Relaxed surfaces of SiZnSe (Pmn21)

Miller indices refer to the conventional cell with roughly a = 3.9 Å, b = 11.9 Å, c = 5.6 Å. A slab's termination, or an adsorbate's site, needn't be the most stable one. Unless it was free, the lattice is the bulk crystal's, which may come from another functional.

A (010) slab with O added as an adsorbate (1 O, 8 Se, 8 Si and 8 Zn atoms), relaxed in r2SCAN with the first 16 atoms held:
25
Lattice="3.9235 5.6064 0 -3.9235 5.6064 0 0 0 23.8644" pbc="T T F"
Se -1.962 3.925 5.539
Se 1.962 3.925 5.539
Zn 0 5.074 6.205
Zn 0 10.681 6.205
Se 0 1.323 7.769
Zn -1.962 2.929 7.803
Zn 1.962 2.929 7.803
Se 0 6.929 7.769
Si -1.962 4.36 9.718
Si 1.962 4.36 9.718
Si 0 0.09 9.82
Si 0 5.696 9.82
Si -1.962 2.893 11.545
Si 1.962 2.893 11.545
Si 0 1.557 11.646
Si 0 7.164 11.646
Zn -0.002 0.146 13.557
Se -1.971 4.142 13.559
Se 1.972 4.139 13.559
Zn 0.003 5.739 13.558
Zn -2.039 8.109 15.325
Zn 2.034 8.114 15.326
O 0.014 5.85 15.473
Se -0.003 1.145 15.818
Se -0.001 7.383 16.416

A (010) slab with O added as an adsorbate (1 O, 8 Se, 8 Si and 8 Zn atoms), relaxed in r2SCAN with the first 16 atoms held:
25
Lattice="3.9235 5.6064 0 -3.9235 5.6064 0 0 0 23.8644" pbc="T T F"
Se -1.962 3.925 5.539
Se 1.962 3.925 5.539
Zn 0 5.074 6.205
Zn 0 10.681 6.205
Se 0 1.323 7.769
Zn -1.962 2.929 7.803
Zn 1.962 2.929 7.803
Se 0 6.929 7.769
Si -1.962 4.36 9.718
Si 1.962 4.36 9.718
Si 0 0.09 9.82
Si 0 5.696 9.82
Si -1.962 2.893 11.545
Si 1.962 2.893 11.545
Si 0 1.557 11.646
Si 0 7.164 11.646
Zn 0.002 0.077 13.517
Se 1.912 4.172 13.548
Se -1.935 4.103 13.587
Zn -0.047 5.813 13.608
Zn 2.036 7.96 15.303
Zn -2.047 8.148 15.343
Se -0.209 0.511 15.892
Se -0.087 6.893 15.857
O 0.06 2.387 15.999

A (010) slab with O added as an adsorbate (1 O, 8 Se, 8 Si and 8 Zn atoms), relaxed in r2SCAN with the first 16 atoms held:
25
Lattice="3.9235 5.6064 0 -3.9235 5.6064 0 0 0 23.8644" pbc="T T F"
Se -1.962 3.925 5.539
Se 1.962 3.925 5.539
Zn 0 5.074 6.205
Zn 0 10.681 6.205
Se 0 1.323 7.769
Zn -1.962 2.929 7.803
Zn 1.962 2.929 7.803
Se 0 6.929 7.769
Si -1.962 4.36 9.718
Si 1.962 4.36 9.718
Si 0 0.09 9.82
Si 0 5.696 9.82
Si -1.962 2.893 11.545
Si 1.962 2.893 11.545
Si 0 1.557 11.646
Si 0 7.164 11.646
Zn -0.001 0.059 13.457
Se -1.962 4.104 13.619
Se 1.961 4.104 13.619
Zn 0 5.751 13.598
Zn -1.805 7.946 15.29
Zn 1.805 7.947 15.291
Se 0 1.189 15.631
Se 0 6.599 15.929
O -0.002 11.079 16.685

A (010) slab (8 Se, 8 Si and 8 Zn atoms), relaxed in r2SCAN with the first 16 atoms held:
24
Lattice="3.9235 5.6064 0 -3.9235 5.6064 0 0 0 23.8644" pbc="T T F"
Se -1.962 3.925 5.539
Se 1.962 3.925 5.539
Zn 0 5.074 6.205
Zn 0 10.681 6.205
Se 0 1.323 7.769
Zn -1.962 2.929 7.803
Zn 1.962 2.929 7.803
Se 0 6.929 7.769
Si -1.962 4.36 9.718
Si 1.962 4.36 9.718
Si 0 0.09 9.82
Si 0 5.696 9.82
Si -1.962 2.893 11.545
Si 1.962 2.893 11.545
Si 0 1.557 11.646
Si 0 7.164 11.646
Zn -0.002 0.125 13.562
Se -1.965 4.121 13.596
Se 1.962 4.12 13.596
Zn -0.001 5.727 13.557
Zn -1.96 7.864 15.15
Zn 1.958 7.869 15.158
Se 0 1.118 15.827
Se -0.002 6.716 15.828

A (010) slab with S added as an adsorbate (1 S, 8 Se, 8 Si and 8 Zn atoms), relaxed in r2SCAN with the first 16 atoms held:
25
Lattice="3.9235 5.6064 0 -3.9235 5.6064 0 0 0 23.8644" pbc="T T F"
Se -1.962 3.925 5.539
Se 1.962 3.925 5.539
Zn 0 5.074 6.205
Zn 0 10.681 6.205
Se 0 1.323 7.769
Zn -1.962 2.929 7.803
Zn 1.962 2.929 7.803
Se 0 6.929 7.769
Si -1.962 4.36 9.718
Si 1.962 4.36 9.718
Si 0 0.09 9.82
Si 0 5.696 9.82
Si -1.962 2.893 11.545
Si 1.962 2.893 11.545
Si 0 1.557 11.646
Si 0 7.164 11.646
Zn -0.018 0.047 13.454
Se -1.969 4.049 13.64
Se 1.906 4.136 13.581
Zn -0.087 5.787 13.593
Zn 1.929 7.729 15.221
Zn -0.937 8.883 15.603
Se 0.081 1.072 15.704
Se -0.081 6.699 15.871
S -0.452 10.553 17.012

A (010) slab with S added as an adsorbate (1 S, 8 Se, 8 Si and 8 Zn atoms), relaxed in r2SCAN with the first 16 atoms held:
25
Lattice="3.9235 5.6064 0 -3.9235 5.6064 0 0 0 23.8644" pbc="T T F"
Se -1.962 3.925 5.539
Se 1.962 3.925 5.539
Zn 0 5.074 6.205
Zn 0 10.681 6.205
Se 0 1.323 7.769
Zn -1.962 2.929 7.803
Zn 1.962 2.929 7.803
Se 0 6.929 7.769
Si -1.962 4.36 9.718
Si 1.962 4.36 9.718
Si 0 0.09 9.82
Si 0 5.696 9.82
Si -1.962 2.893 11.545
Si 1.962 2.893 11.545
Si 0 1.557 11.646
Si 0 7.164 11.646
Zn -0.005 0.128 13.551
Se -1.939 4.139 13.564
Se 1.935 4.135 13.564
Zn -0.001 5.798 13.595
Zn -1.939 8.161 15.414
Zn 1.949 8.167 15.415
Se 0.007 6.843 15.857
Se 0.009 0.266 15.982
S 0.003 2.444 16.62

A (010) slab (8 Se, 8 Si and 8 Zn atoms), relaxed in r2SCAN with the first 16 atoms held:
24
Lattice="3.9235 5.6064 0 -3.9235 5.6064 0 0 0 23.8644" pbc="T T F"
Se -1.962 3.925 5.539
Se 1.962 3.925 5.539
Zn 0 5.074 6.205
Zn 0 10.681 6.205
Se 0 1.323 7.769
Zn -1.962 2.929 7.803
Zn 1.962 2.929 7.803
Se 0 6.929 7.769
Si -1.962 4.36 9.718
Si 1.962 4.36 9.718
Si 0 0.09 9.82
Si 0 5.696 9.82
Si -1.962 2.893 11.545
Si 1.962 2.893 11.545
Si 0 1.557 11.646
Si 0 7.164 11.646
Se 1.854 4.236 13.488
Zn -3.851 5.696 13.499
Zn -0.175 5.863 13.625
Se -1.899 3.961 13.693
Zn 2.052 7.45 15.251
Zn -0.707 9.322 15.423
Se -0.094 0.431 15.945
Se -0.194 7.05 15.858
